Relaxed structures: Fm-3m Al(111) on P6/mmm YCu5(0001)

3 cells of Al(111) on 1 of YCu5(0001), with [11-2] along [11-20]; the film is strained by +2.5% and +2.5% in the plane and −1.8% along its normal. The learned potential PET-MAD placed the film on the substrate, for up to three pairs of terminations. DFT then relaxed up to 6 Å on each side of the interface, with the rest of the substrate held and the rest of the film rigid, and the same atoms of each slab alone.

The interface (Al18Cu15Y3), relaxed in r2SCAN+rVV10:
36
Lattice="4.9949 0 0 -2.4974 4.3257 0 0 0 38.4" pbc="T T F"
Cu 2.495 1.444 7.585
Cu 0 2.886 7.584
Y 4.992 0.001 7.813
Cu 2.497 0 9.599
Cu -1.249 2.163 9.599
Cu 1.25 2.164 9.601
Y 0 0.001 11.65
Cu 2.499 1.443 11.6
Cu 0 2.884 11.6
Cu 2.498 0.002 13.606
Cu -1.247 2.164 13.606
Cu 1.252 2.167 13.613
Cu 2.509 1.441 15.603
Cu -0.005 2.892 15.603
Y 0.002 0.001 15.669
Cu 2.548 0.006 17.653
Cu 1.232 2.131 17.652
Cu -1.266 2.209 17.653
Al 0.008 0.01 18.913
Al 2.502 1.442 19.694
Al 0 2.886 19.694
Al 4.164 1.402 21.847
Al 1.681 2.908 21.85
Al -0.865 4.306 21.847
Al 0.807 1.395 24.124
Al 3.305 2.837 24.124
Al 0.807 4.279 24.124
Al 2.472 1.395 26.379
Al -0.025 2.837 26.379
Al 2.472 4.279 26.379
Al 4.142 1.392 28.629
Al 1.644 2.833 28.629
Al -0.853 4.275 28.629
Al 0.813 1.386 30.912
Al 3.31 2.828 30.912
Al 0.813 4.269 30.912

The strained slab of Fm-3m Al(111) alone (Al18), relaxed in r2SCAN+rVV10:
18
Lattice="4.9949 0 0 -2.4974 4.3257 0 0 0 25.6" pbc="T T F"
Al 0.018 0.022 7.103
Al 2.515 1.464 7.103
Al 0.018 2.906 7.103
Al 1.672 0.006 9.399
Al -0.826 1.447 9.399
Al 1.672 2.889 9.399
Al 0.836 1.44 11.673
Al -1.661 2.882 11.673
Al 0.836 4.324 11.673
Al 2.501 1.44 13.927
Al 0.004 2.882 13.927
Al -2.494 4.324 13.927
Al -0.824 1.437 16.178
Al 1.673 2.879 16.178
Al -0.824 4.321 16.178
Al 0.842 1.431 18.461
Al -1.656 2.873 18.461
Al 0.842 4.315 18.461

The interface (Al18Cu15Y3), relaxed in r2SCAN+rVV10:
36
Lattice="4.9949 0 0 -2.4974 4.3257 0 0 0 38.4" pbc="T T F"
Cu 2.493 0.002 7.557
Cu 1.243 2.161 7.555
Cu 3.744 2.163 7.557
Y 4.994 0 9.428
Cu 2.496 1.444 9.501
Cu 0.001 2.885 9.501
Cu 2.494 0 11.484
Cu 1.248 2.163 11.486
Cu 3.745 2.162 11.484
Y 2.493 4.324 13.336
Cu 2.495 1.441 13.52
Cu -0.005 2.885 13.52
Cu 2.501 0.003 15.516
Cu 1.245 2.167 15.518
Cu 3.738 2.173 15.516
Y 0.003 0.017 17.037
Cu 2.499 1.451 17.67
Cu -0.004 2.896 17.67
Al 1.69 0.005 19.637
Al 4.141 1.474 19.637
Al 1.65 2.873 19.639
Al 0.812 1.424 21.915
Al 3.318 2.859 21.906
Al 0.802 4.312 21.906
Al 2.467 1.406 24.168
Al -0.031 2.848 24.168
Al 2.467 4.29 24.168
Al 4.132 1.406 26.423
Al 1.634 2.848 26.423
Al -0.863 4.29 26.423
Al 0.806 1.403 28.673
Al 3.304 2.844 28.673
Al 0.806 4.286 28.673
Al 2.473 1.397 30.956
Al -0.025 2.838 30.956
Al 2.472 4.28 30.956
